Relaxed crystal structures

PdPtSe2 (Pmmm), relaxed in r2SCAN:
{"group": "Pmmm", "cell": {"a": 3.667, "b": 3.672, "c": 6.469}, "sites": [["Pd", "1e", 0, 0.5, 0], ["Pt", "1d", 0.5, 0, 0.5], ["Se", "2q", 0, 0, 0.2521]]}

PdPtSe2 (P42/m), relaxed in r2SCAN:
{"group": "P4_2/m", "cell": {"a": 6.779, "c": 6.939}, "sites": [["Pt", "4j", 0.4707, 0.2618, 0], ["Pd", "2e", 0, 0, 0.25], ["Pd", "2c", 0, 0.5, 0], ["Se", "8k", 0.1961, 0.308, 0.2283]]}

BePdSe2 (P42/mmc), relaxed in r2SCAN:
{"group": "P4_2/mmc", "cell": {"a": 3.683, "c": 11.47}, "sites": [["Pd", "2a", 0, 0, 0], ["Be", "2f", 0.5, 0.5, 0.25], ["Se", "4i", 0, 0.5, 0.1421]]}

Be2PdSe3 (P42/mmc), relaxed in r2SCAN:
{"group": "P4_2/mmc", "cell": {"a": 3.675, "c": 16.621}, "sites": [["Pd", "2c", 0, 0.5, 0], ["Be", "4i", 0, 0.5, 0.3274], ["Se", "4g", 0, 0, 0.098], ["Se", "2f", 0.5, 0.5, 0.25]]}

BePdSe2 (P-4m2), relaxed in r2SCAN:
{"group": "P-4m2", "cell": {"a": 3.676, "c": 11.542}, "sites": [["Pd", "2g", 0, 0.5, 0.1383], ["Be", "2g", 0, 0.5, 0.6116], ["Se", "1a", 0, 0, 0], ["Se", "2e", 0, 0, 0.281], ["Se", "1c", 0.5, 0.5, 0.5]]}

ZnPd3Se4 (P-43n), relaxed in r2SCAN:
{"group": "P-43n", "cell": {"a": 6.834}, "sites": [["Zn", "2a", 0, 0, 0], ["Pd", "6d", 0.25, 0, 0.5], ["Se", "8e", 0.2059, 0.2059, 0.2059]]}

Be4Pd2Se5S (P-4m2), relaxed in r2SCAN:
{"group": "P-4m2", "cell": {"a": 3.631, "c": 16.578}, "sites": [["Pd", "2g", 0, 0.5, 0.0972], ["Be", "2g", 0, 0.5, 0.7267], ["Be", "2g", 0, 0.5, 0.4299], ["Se", "1a", 0, 0, 0], ["Se", "2e", 0, 0, 0.1976], ["Se", "2f", 0.5, 0.5, 0.3515], ["S", "1d", 0, 0, 0.5]]}

Be2PdSe2S (P-4m2), relaxed in r2SCAN:
{"group": "P-4m2", "cell": {"a": 3.595, "c": 16.459}, "sites": [["Pd", "2g", 0, 0.5, 0.0987], ["Be", "2g", 0, 0.5, 0.7221], ["Be", "2g", 0, 0.5, 0.4206], ["Se", "1a", 0, 0, 0], ["Se", "2e", 0, 0, 0.2005], ["S", "2f", 0.5, 0.5, 0.3493], ["Se", "1d", 0, 0, 0.5]]}
